Relaxed structures from a DFT study of Cl at the Σ11 (113)[1-10] symmetric tilt grain boundary in fcc Cu

They can include metastable forms and reference structures, such as a clean host or a free molecule. Learned potentials proposed many of the starting structures, and made any amorphous part.

A periodic cell (ClCu176), relaxed in r2SCAN with the first 24 atoms held:
177
Lattice="5.0567 -8.3857 0 5.0567 8.3857 0 0 0 24.0057" pbc="T T T"
Cu 5.689 -6.271 0
Cu 1.896 -2.078 0
Cu 4.424 -2.078 0
Cu 6.953 -2.078 0
Cu 3.16 2.115 0
Cu 5.689 2.115 0
Cu 8.217 2.115 0
Cu 4.424 6.308 0
Cu 3.16 -3.997 1.195
Cu 5.689 -3.997 1.195
Cu 1.896 0.196 1.195
Cu 4.425 0.196 1.195
Cu 6.953 0.196 1.195
Cu 9.481 0.196 1.195
Cu 3.16 4.389 1.195
Cu 5.689 4.389 1.195
Cu 3.16 -3.997 22.811
Cu 5.689 -3.997 22.811
Cu 1.896 0.196 22.811
Cu 4.425 0.196 22.811
Cu 6.953 0.196 22.811
Cu 9.481 0.196 22.811
Cu 3.16 4.389 22.811
Cu 5.689 4.389 22.811
Cu 4.428 -5.912 2.191
Cu 3.164 -1.719 2.192
Cu 5.691 -1.718 2.193
Cu 8.218 -1.72 2.192
Cu 1.899 2.473 2.191
Cu 4.428 2.474 2.188
Cu 6.956 2.474 2.188
Cu 5.691 6.666 2.191
Cu 4.431 -3.615 3.314
Cu 6.957 -3.615 3.315
Cu 0.637 0.576 3.31
Cu 3.169 0.575 3.311
Cu 5.693 0.576 3.31
Cu 8.217 0.575 3.311
Cu 4.428 4.77 3.311
Cu 6.961 4.769 3.311
Cu 5.698 -5.523 4.347
Cu 1.907 -1.332 4.346
Cu 3.17 2.86 4.343
Cu 5.698 2.859 4.341
Cu 8.226 2.861 4.343
Cu 4.429 7.054 4.346
Cu 4.436 -1.331 4.356
Cu 6.958 -1.331 4.356
Cu 3.174 -3.227 5.447
Cu 1.913 0.964 5.434
Cu 4.44 0.964 5.445
Cu 6.959 0.964 5.446
Cu 9.488 0.964 5.435
Cu 3.171 5.158 5.446
Cu 5.701 5.159 5.433
Cu 5.7 -3.223 5.455
Cu 4.439 -5.134 6.487
Cu 6.97 -5.135 6.485
Cu 0.647 -0.938 6.48
Cu 3.179 -0.94 6.498
Cu 5.704 -0.932 6.515
Cu 8.23 -0.94 6.497
Cu 4.445 3.251 6.478
Cu 6.963 3.251 6.48
Cu 5.707 -7.033 7.559
Cu 1.906 -2.83 7.58
Cu 4.435 -2.835 7.598
Cu 6.981 -2.836 7.596
Cu 3.182 1.348 7.582
Cu 8.231 1.348 7.582
Cu 5.707 1.364 7.608
Cu 4.451 5.555 7.579
Cu 5.71 -4.756 8.63
Cu 3.147 -4.745 8.582
Cu 1.908 -0.564 8.623
Cu 9.513 -0.564 8.621
Cu 3.214 3.638 8.582
Cu 5.708 3.648 8.627
Cu 4.433 -0.538 8.66
Cu 6.986 -0.537 8.658
Cu 4.466 -6.704 9.721
Cu 5.714 -2.413 9.688
Cu 1.9 1.683 9.723
Cu 3.164 -2.447 9.77
Cu 8.258 -2.447 9.768
Cu 4.433 1.77 9.768
Cu 6.987 1.773 9.768
Cu 5.71 5.927 9.757
Cu 4.248 -4.537 10.659
Cu 7.174 -4.534 10.662
Cu 0.656 -0.228 10.784
Cu 3.133 -0.135 10.77
Cu 5.713 -0.098 10.774
Cu 8.29 -0.136 10.768
Cu 4.498 4.019 10.797
Cu 6.924 4.022 10.798
Cu 5.715 -6.459 12.005
Cl 5.704 -3.519 12.006
Cu 1.894 -2.114 12.004
Cu 4.313 -1.773 12.005
Cu 7.114 -1.78 12.001
Cu 3.217 2.049 12.004
Cu 8.21 2.047 12.002
Cu 5.713 2.107 12.003
Cu 4.479 6.27 12.002
Cu 0.66 -0.228 13.223
Cu 3.136 -0.133 13.237
Cu 5.714 -0.097 13.232
Cu 8.295 -0.139 13.236
Cu 4.497 4.021 13.207
Cu 6.922 4.022 13.208
Cu 4.243 -4.537 13.348
Cu 7.172 -4.537 13.346
Cu 3.162 -2.445 14.238
Cu 8.256 -2.449 14.236
Cu 4.438 1.772 14.238
Cu 6.993 1.772 14.237
Cu 5.709 5.927 14.249
Cu 4.47 -6.705 14.287
Cu 5.709 -2.412 14.319
Cu 1.902 1.681 14.286
Cu 4.432 -0.536 15.347
Cu 6.987 -0.537 15.346
Cu 5.709 -4.756 15.377
Cu 3.147 -4.747 15.426
Cu 1.907 -0.564 15.385
Cu 9.512 -0.565 15.386
Cu 3.215 3.639 15.424
Cu 5.709 3.649 15.378
Cu 5.708 -7.034 16.447
Cu 1.905 -2.83 16.426
Cu 4.434 -2.835 16.409
Cu 6.98 -2.836 16.408
Cu 3.184 1.348 16.424
Cu 8.231 1.347 16.425
Cu 5.708 1.365 16.396
Cu 4.451 5.555 16.426
Cu 4.438 -5.136 17.522
Cu 6.97 -5.135 17.521
Cu 0.648 -0.938 17.527
Cu 3.179 -0.941 17.509
Cu 5.705 -0.931 17.491
Cu 8.229 -0.941 17.509
Cu 4.446 3.251 17.528
Cu 6.962 3.25 17.528
Cu 3.173 -3.227 18.559
Cu 5.7 -3.223 18.55
Cu 1.913 0.964 18.571
Cu 4.442 0.964 18.561
Cu 6.96 0.963 18.56
Cu 9.488 0.963 18.571
Cu 3.17 5.157 18.559
Cu 5.7 5.159 18.572
Cu 4.436 -1.331 19.65
Cu 6.958 -1.33 19.649
Cu 5.697 -5.524 19.658
Cu 1.908 -1.333 19.661
Cu 3.17 2.86 19.663
Cu 5.698 2.859 19.665
Cu 8.224 2.86 19.664
Cu 4.43 7.053 19.66
Cu 4.431 -3.615 20.691
Cu 6.956 -3.615 20.691
Cu 0.637 0.575 20.696
Cu 3.169 0.574 20.695
Cu 5.694 0.575 20.697
Cu 8.218 0.574 20.695
Cu 4.428 4.768 20.694
Cu 6.96 4.768 20.694
Cu 4.427 -5.912 21.815
Cu 3.165 -1.72 21.814
Cu 5.691 -1.719 21.812
Cu 8.218 -1.72 21.814
Cu 1.898 2.474 21.815
Cu 4.427 2.473 21.818
Cu 6.955 2.473 21.818
Cu 5.691 6.665 21.815

A periodic cell (ClCu176), relaxed in r2SCAN with the first 24 atoms held:
177
Lattice="5.0567 -8.3857 0 5.0567 8.3857 0 0 0 24.0057" pbc="T T T"
Cu 5.689 -6.271 0
Cu 1.896 -2.078 0
Cu 4.424 -2.078 0
Cu 6.953 -2.078 0
Cu 3.16 2.115 0
Cu 5.689 2.115 0
Cu 8.217 2.115 0
Cu 4.424 6.308 0
Cu 3.16 -3.997 1.195
Cu 5.689 -3.997 1.195
Cu 1.896 0.196 1.195
Cu 4.425 0.196 1.195
Cu 6.953 0.196 1.195
Cu 9.481 0.196 1.195
Cu 3.16 4.389 1.195
Cu 5.689 4.389 1.195
Cu 3.16 -3.997 22.811
Cu 5.689 -3.997 22.811
Cu 1.896 0.196 22.811
Cu 4.425 0.196 22.811
Cu 6.953 0.196 22.811
Cu 9.481 0.196 22.811
Cu 3.16 4.389 22.811
Cu 5.689 4.389 22.811
Cu 4.422 -5.907 2.19
Cu 3.159 -1.714 2.192
Cu 5.685 -1.713 2.191
Cu 8.213 -1.715 2.19
Cu 1.893 2.478 2.188
Cu 4.424 2.478 2.183
Cu 6.953 2.477 2.186
Cu 5.687 6.671 2.189
Cu 4.423 -3.6 3.313
Cu 6.948 -3.603 3.311
Cu 0.63 0.589 3.306
Cu 3.16 0.585 3.304
Cu 5.685 0.586 3.308
Cu 8.213 0.587 3.308
Cu 4.421 4.781 3.306
Cu 6.951 4.782 3.308
Cu 5.684 -5.505 4.343
Cu 1.896 -1.313 4.345
Cu 6.947 -1.314 4.348
Cu 3.158 2.876 4.33
Cu 5.688 2.876 4.332
Cu 8.216 2.882 4.342
Cu 4.422 7.071 4.34
Cu 4.421 -1.314 4.356
Cu 3.157 -3.197 5.443
Cu 1.9 0.984 5.428
Cu 4.421 0.987 5.435
Cu 6.948 0.99 5.432
Cu 9.481 0.986 5.429
Cu 3.156 5.185 5.432
Cu 5.688 5.18 5.432
Cu 5.685 -3.2 5.451
Cu 4.408 -5.1 6.487
Cu 6.97 -5.111 6.459
Cu 0.632 -0.917 6.479
Cu 3.159 -0.904 6.505
Cu 5.686 -0.906 6.498
Cu 8.213 -0.911 6.481
Cu 4.423 3.277 6.461
Cu 6.944 3.28 6.473
Cu 5.698 -7.008 7.557
Cu 1.884 -2.798 7.582
Cu 4.416 -2.791 7.607
Cu 6.954 -2.785 7.594
Cu 3.169 1.386 7.584
Cu 5.682 1.377 7.582
Cu 8.207 1.387 7.558
Cu 4.417 5.574 7.567
Cu 5.742 -4.706 8.507
Cu 3.105 -4.7 8.627
Cu 9.484 -0.562 8.614
Cu 1.877 -0.504 8.632
Cu 6.964 -0.512 8.636
Cu 3.17 3.666 8.613
Cu 5.654 3.658 8.577
Cu 4.426 -0.506 8.663
Cu 4.391 -6.783 9.661
Cu 3.103 -2.36 9.729
Cu 1.948 1.727 9.744
Cu 6.959 1.746 9.741
Cu 5.664 5.945 9.747
Cu 5.691 -2.351 9.792
Cu 8.221 -2.406 9.753
Cu 4.44 1.783 9.776
Cl 5.002 -4.857 10.723
Cu 6.687 3.929 10.716
Cu 7.152 -4.292 10.832
Cu 0.623 -0.198 10.795
Cu 8.227 -0.176 10.814
Cu 3.149 -0.115 10.803
Cu 5.739 -0.088 10.793
Cu 4.382 4.035 10.784
Cu 3.476 -3.66 11.714
Cu 6.993 -2.055 12.027
Cu 1.853 -2.013 11.999
Cu 3.199 2.107 12.018
Cu 5.673 2.091 12.025
Cu 4.428 6.266 12
Cu 4.538 -1.706 12.07
Cu 8.149 2.026 12.075
Cu 5.784 -6.5 12.167
Cu 0.64 -0.25 13.249
Cu 8.276 -0.194 13.231
Cu 3.146 -0.104 13.238
Cu 4.444 4.011 13.205
Cu 6.917 3.956 13.25
Cu 7.034 -4.386 13.271
Cu 5.793 -0.093 13.254
Cu 4.575 -4.521 13.5
Cu 3.203 -2.488 14.146
Cu 5.741 -2.452 14.214
Cu 8.257 -2.459 14.239
Cu 4.458 1.752 14.246
Cu 5.709 5.899 14.241
Cu 4.457 -6.741 14.321
Cu 1.921 1.74 14.298
Cu 7.003 1.739 14.292
Cu 4.451 -0.569 15.329
Cu 3.167 -4.772 15.418
Cu 1.931 -0.588 15.359
Cu 6.994 -0.564 15.37
Cu 9.513 -0.598 15.397
Cu 3.217 3.635 15.391
Cu 5.705 3.63 15.378
Cu 5.782 -4.778 15.474
Cu 1.93 -2.85 16.389
Cu 4.449 -2.843 16.374
Cu 6.991 -2.838 16.412
Cu 3.191 1.338 16.413
Cu 5.711 1.339 16.412
Cu 8.243 1.328 16.45
Cu 4.455 5.53 16.425
Cu 5.723 -7.072 16.455
Cu 4.447 -5.151 17.524
Cu 7 -5.154 17.545
Cu 0.664 -0.964 17.519
Cu 3.188 -0.953 17.495
Cu 5.708 -0.951 17.491
Cu 8.239 -0.956 17.522
Cu 4.453 3.234 17.526
Cu 6.965 3.238 17.521
Cu 3.181 -3.236 18.545
Cu 5.705 -3.236 18.543
Cu 1.924 0.946 18.575
Cu 4.442 0.95 18.559
Cu 9.501 0.946 18.58
Cu 6.964 0.95 18.568
Cu 3.182 5.148 18.567
Cu 5.713 5.146 18.56
Cu 4.441 -1.341 19.647
Cu 5.704 -5.533 19.661
Cu 1.917 -1.343 19.656
Cu 6.963 -1.342 19.653
Cu 3.181 2.849 19.671
Cu 5.703 2.85 19.663
Cu 8.229 2.853 19.657
Cu 4.442 7.043 19.662
Cu 4.434 -3.621 20.686
Cu 6.96 -3.623 20.69
Cu 0.644 0.567 20.7
Cu 3.173 0.568 20.699
Cu 5.695 0.569 20.696
Cu 8.223 0.567 20.698
Cu 4.436 4.763 20.695
Cu 6.965 4.762 20.691
Cu 4.428 -5.913 21.813
Cu 3.168 -1.723 21.812
Cu 5.694 -1.722 21.812
Cu 8.221 -1.723 21.814
Cu 1.901 2.471 21.818
Cu 4.432 2.471 21.819
Cu 6.958 2.471 21.815
Cu 5.696 6.662 21.817

A slab (ClCu176), relaxed in r2SCAN with the first 24 atoms held:
177
Lattice="5.0567 -8.3857 0 5.0567 8.3857 0 0 0 35.59" pbc="T T F"
Cu 3.157 -3.975 16.061
Cu 5.686 -3.975 16.061
Cu 1.893 0.218 16.061
Cu 4.422 0.218 16.061
Cu 6.95 0.218 16.061
Cu 9.479 0.218 16.061
Cu 3.157 4.411 16.061
Cu 5.686 4.411 16.061
Cu 5.686 -6.247 17.254
Cu 1.893 -2.054 17.254
Cu 4.422 -2.054 17.254
Cu 6.95 -2.054 17.254
Cu 3.158 2.139 17.254
Cu 5.686 2.139 17.254
Cu 8.214 2.139 17.254
Cu 4.422 6.332 17.254
Cu 3.157 -3.977 18.452
Cu 5.686 -3.977 18.452
Cu 1.893 0.216 18.452
Cu 4.422 0.216 18.452
Cu 6.95 0.216 18.452
Cu 9.479 0.216 18.452
Cu 3.157 4.409 18.452
Cu 5.686 4.409 18.452
Cl 5.716 -4.365 4.596
Cu 4.393 -4.388 6.397
Cu 7.033 -4.388 6.399
Cu 0.656 -0.18 6.52
Cu 3.184 -0.182 6.519
Cu 5.712 -0.177 6.522
Cu 8.241 -0.182 6.519
Cu 4.473 4.023 6.512
Cu 6.952 4.023 6.512
Cu 4.447 1.735 7.436
Cu 6.977 1.734 7.436
Cu 5.713 5.927 7.448
Cu 4.444 -6.671 7.464
Cu 3.185 -2.471 7.451
Cu 5.713 -2.472 7.473
Cu 8.241 -2.471 7.452
Cu 1.924 1.715 7.465
Cu 3.211 -4.765 8.524
Cu 5.71 -4.768 8.529
Cu 3.153 3.621 8.524
Cu 1.919 -0.586 8.571
Cu 4.445 -0.581 8.567
Cu 6.976 -0.582 8.567
Cu 9.502 -0.586 8.571
Cu 5.711 3.609 8.571
Cu 5.707 -7.039 9.631
Cu 1.913 -2.853 9.635
Cu 4.444 -2.855 9.627
Cu 6.971 -2.855 9.627
Cu 3.186 1.347 9.633
Cu 5.708 1.343 9.629
Cu 8.229 1.347 9.632
Cu 4.446 5.533 9.636
Cu 4.44 -5.133 10.708
Cu 6.967 -5.133 10.708
Cu 0.648 -0.94 10.717
Cu 3.177 -0.94 10.715
Cu 5.704 -0.94 10.718
Cu 8.231 -0.941 10.715
Cu 4.431 3.256 10.7
Cu 6.976 3.256 10.701
Cu 3.173 -3.224 11.782
Cu 5.699 -3.224 11.782
Cu 1.907 0.971 11.784
Cu 4.436 0.971 11.787
Cu 6.961 0.971 11.787
Cu 9.491 0.971 11.783
Cu 3.168 5.161 11.782
Cu 5.699 5.16 11.79
Cu 5.695 -5.513 12.872
Cu 1.903 -1.322 12.874
Cu 4.431 -1.321 12.877
Cu 6.959 -1.321 12.877
Cu 3.167 2.872 12.874
Cu 5.695 2.873 12.863
Cu 8.223 2.872 12.874
Cu 4.43 7.064 12.874
Cu 4.428 -3.604 13.929
Cu 6.955 -3.603 13.929
Cu 0.634 0.589 13.928
Cu 3.162 0.59 13.929
Cu 5.691 0.59 13.931
Cu 8.22 0.59 13.928
Cu 4.425 4.781 13.927
Cu 6.957 4.781 13.928
Cu 4.425 -5.892 15.048
Cu 3.16 -1.699 15.049
Cu 5.69 -1.699 15.049
Cu 8.219 -1.7 15.049
Cu 1.897 2.493 15.047
Cu 4.426 2.494 15.047
Cu 6.952 2.494 15.047
Cu 5.689 6.685 15.047
Cu 4.424 -5.895 19.46
Cu 3.161 -1.701 19.461
Cu 5.689 -1.702 19.461
Cu 8.217 -1.702 19.46
Cu 1.897 2.491 19.46
Cu 4.425 2.492 19.462
Cu 6.953 2.491 19.462
Cu 5.689 6.684 19.462
Cu 4.429 -3.605 20.586
Cu 6.957 -3.605 20.587
Cu 0.636 0.587 20.586
Cu 3.165 0.588 20.586
Cu 5.693 0.588 20.586
Cu 8.221 0.587 20.586
Cu 4.429 4.781 20.586
Cu 6.957 4.781 20.586
Cu 5.696 -5.517 21.632
Cu 1.903 -1.324 21.634
Cu 4.432 -1.324 21.633
Cu 6.96 -1.324 21.633
Cu 3.167 2.869 21.634
Cu 5.696 2.869 21.634
Cu 8.225 2.869 21.634
Cu 4.431 7.062 21.634
Cu 3.17 -3.226 22.733
Cu 5.699 -3.226 22.733
Cu 1.907 0.967 22.733
Cu 4.435 0.967 22.733
Cu 6.963 0.967 22.733
Cu 9.492 0.967 22.733
Cu 3.17 5.16 22.733
Cu 5.699 5.16 22.733
Cu 4.44 -5.134 23.796
Cu 6.967 -5.134 23.796
Cu 0.647 -0.941 23.796
Cu 3.175 -0.941 23.796
Cu 5.703 -0.941 23.796
Cu 8.232 -0.941 23.796
Cu 4.439 3.252 23.796
Cu 6.967 3.252 23.796
Cu 5.708 -7.042 24.884
Cu 1.915 -2.849 24.885
Cu 4.444 -2.849 24.885
Cu 6.972 -2.849 24.885
Cu 3.179 1.344 24.884
Cu 5.708 1.344 24.884
Cu 8.236 1.344 24.884
Cu 4.444 5.537 24.884
Cu 3.184 -4.761 25.959
Cu 5.712 -4.761 25.961
Cu 1.919 -0.568 25.96
Cu 4.448 -0.568 25.96
Cu 6.976 -0.568 25.96
Cu 9.505 -0.568 25.96
Cu 3.183 3.625 25.959
Cu 5.712 3.624 25.96
Cu 4.45 -6.685 27.03
Cu 3.186 -2.492 27.031
Cu 5.715 -2.493 27.031
Cu 8.243 -2.493 27.03
Cu 1.922 1.7 27.031
Cu 4.45 1.7 27.031
Cu 6.979 1.7 27.03
Cu 5.715 5.893 27.031
Cu 4.453 -4.374 28.155
Cu 6.981 -4.374 28.155
Cu 0.66 -0.181 28.155
Cu 3.188 -0.181 28.155
Cu 5.717 -0.181 28.155
Cu 8.245 -0.181 28.154
Cu 4.452 4.011 28.154
Cu 6.981 4.012 28.154
Cu 5.717 -6.279 29.082
Cu 1.925 -2.086 29.083
Cu 4.453 -2.086 29.083
Cu 6.981 -2.086 29.082
Cu 3.188 2.106 29.083
Cu 5.717 2.107 29.082
Cu 8.245 2.106 29.082
Cu 4.452 6.299 29.082

A slab (ClCu175), relaxed in r2SCAN with the first 24 atoms held:
176
Lattice="5.0567 -8.3857 0 5.0567 8.3857 0 0 0 35.59" pbc="T T F"
Cu 3.157 -3.975 16.061
Cu 5.686 -3.975 16.061
Cu 1.893 0.218 16.061
Cu 4.422 0.218 16.061
Cu 6.95 0.218 16.061
Cu 9.479 0.218 16.061
Cu 3.157 4.411 16.061
Cu 5.686 4.411 16.061
Cu 5.686 -6.247 17.254
Cu 1.893 -2.054 17.254
Cu 4.422 -2.054 17.254
Cu 6.95 -2.054 17.254
Cu 3.158 2.139 17.254
Cu 5.686 2.139 17.254
Cu 8.214 2.139 17.254
Cu 4.422 6.332 17.254
Cu 3.157 -3.977 18.452
Cu 5.686 -3.977 18.452
Cu 1.893 0.216 18.452
Cu 4.422 0.216 18.452
Cu 6.95 0.216 18.452
Cu 9.479 0.216 18.452
Cu 3.157 4.409 18.452
Cu 5.686 4.409 18.452
Cu 4.4 -4.371 6.536
Cu 0.658 -0.157 6.519
Cu 3.181 -0.157 6.519
Cu 5.708 -0.191 6.524
Cu 8.243 -0.191 6.525
Cu 4.494 4.014 6.538
Cu 6.975 4.027 6.526
Cu 4.447 -6.655 7.45
Cu 3.188 -2.449 7.436
Cu 6.976 1.724 7.439
Cu 1.919 1.757 7.444
Cu 5.708 5.937 7.436
Cu 5.716 -2.484 7.47
Cu 8.236 -2.484 7.471
Cu 4.448 1.73 7.45
Cu 5.738 -4.76 8.521
Cu 3.154 3.625 8.521
Cu 3.188 -4.779 8.574
Cu 1.918 -0.578 8.565
Cu 4.445 -0.581 8.572
Cu 6.974 -0.59 8.568
Cu 9.504 -0.581 8.571
Cu 5.705 3.606 8.575
Cu 5.707 -7.031 9.619
Cu 4.445 -2.856 9.631
Cu 6.972 -2.861 9.621
Cu 1.915 -2.848 9.625
Cu 5.711 1.335 9.636
Cu 8.232 1.336 9.635
Cu 3.179 1.355 9.619
Cu 4.442 5.53 9.63
Cu 4.444 -5.134 10.712
Cu 6.968 -5.131 10.705
Cu 0.647 -0.938 10.711
Cu 3.177 -0.938 10.711
Cu 5.706 -0.944 10.719
Cu 8.23 -0.944 10.719
Cu 4.435 3.252 10.711
Cu 6.968 3.253 10.71
Cu 3.172 -3.223 11.784
Cu 5.702 -3.225 11.784
Cu 1.906 0.973 11.777
Cu 4.432 0.97 11.783
Cu 6.963 0.968 11.792
Cu 9.494 0.97 11.783
Cu 3.169 5.161 11.784
Cu 5.698 5.162 11.783
Cu 5.696 -5.513 12.873
Cu 1.902 -1.321 12.869
Cu 4.43 -1.321 12.875
Cu 6.959 -1.322 12.879
Cu 3.166 2.873 12.872
Cu 5.695 2.872 12.871
Cu 8.223 2.872 12.871
Cu 4.432 7.064 12.875
Cu 4.428 -3.604 13.928
Cu 6.955 -3.604 13.932
Cu 0.636 0.59 13.927
Cu 3.161 0.59 13.927
Cu 5.689 0.589 13.93
Cu 8.222 0.589 13.93
Cu 4.426 4.782 13.928
Cu 6.955 4.782 13.927
Cu 4.425 -5.892 15.048
Cu 3.16 -1.7 15.046
Cu 5.689 -1.7 15.05
Cu 8.219 -1.7 15.049
Cu 1.897 2.493 15.046
Cu 4.425 2.493 15.047
Cu 6.954 2.494 15.048
Cu 5.69 6.686 15.046
Cu 4.425 -5.894 19.461
Cu 3.161 -1.701 19.462
Cu 5.689 -1.701 19.461
Cu 8.218 -1.701 19.46
Cu 1.897 2.491 19.461
Cu 4.425 2.491 19.461
Cu 6.954 2.492 19.466
Cu 5.689 6.685 19.462
Cu 4.428 -3.605 20.584
Cu 6.957 -3.604 20.585
Cu 0.636 0.588 20.586
Cu 3.164 0.588 20.586
Cu 5.694 0.589 20.587
Cu 8.22 0.589 20.586
Cu 4.43 4.781 20.585
Cu 6.957 4.781 20.586
Cu 5.697 -5.516 21.634
Cu 1.903 -1.322 21.635
Cu 4.432 -1.322 21.634
Cu 6.96 -1.323 21.63
Cu 3.167 2.87 21.634
Cu 5.694 2.87 21.636
Cu 8.227 2.869 21.636
Cu 4.431 7.064 21.634
Cu 3.172 -3.225 22.731
Cu 5.699 -3.224 22.729
Cu 1.907 0.969 22.734
Cu 4.436 0.969 22.731
Cu 6.963 0.97 22.741
Cu 9.491 0.969 22.731
Cu 3.171 5.162 22.729
Cu 5.699 5.161 22.732
Cu 4.442 -5.133 23.798
Cu 6.968 -5.133 23.799
Cu 0.646 -0.938 23.797
Cu 3.176 -0.938 23.796
Cu 5.706 -0.938 23.793
Cu 8.23 -0.938 23.792
Cu 4.437 3.252 23.798
Cu 6.968 3.251 23.79
Cu 5.709 -7.04 24.889
Cu 1.916 -2.847 24.88
Cu 4.446 -2.847 24.882
Cu 6.973 -2.846 24.879
Cu 3.179 1.346 24.889
Cu 5.7 1.349 24.896
Cu 8.244 1.349 24.895
Cu 4.442 5.538 24.882
Cu 3.182 -4.762 25.952
Cu 5.713 -4.764 25.96
Cu 1.92 -0.563 25.956
Cu 4.455 -0.563 25.954
Cu 6.976 -0.566 25.958
Cu 9.497 -0.563 25.954
Cu 3.183 3.622 25.96
Cu 5.714 3.624 25.951
Cu 3.188 -2.494 27.023
Cu 5.714 -2.49 27.027
Cu 8.244 -2.49 27.028
Cu 6.979 1.7 27.023
Cu 5.714 5.892 27.023
Cu 4.479 -6.674 27.069
Cu 1.922 1.709 27.065
Cu 4.422 1.713 27.069
Cu 4.454 -4.38 28.139
Cu 6.981 -4.381 28.116
Cu 0.656 -0.194 28.124
Cu 3.193 -0.195 28.125
Cu 4.452 4.006 28.138
Cu 6.981 4.018 28.142
Cu 5.716 -0.174 28.154
Cu 8.246 -0.175 28.153
Cu 1.925 -2.088 29.072
Cu 4.453 -2.09 29.074
Cu 6.981 -2.086 29.072
Cu 5.742 2.115 29.08
Cu 8.221 2.115 29.08
Cu 4.453 6.296 29.073
Cu 5.662 -6.297 29.195
Cu 3.245 2.089 29.194
Cl 1.927 2.113 30.996
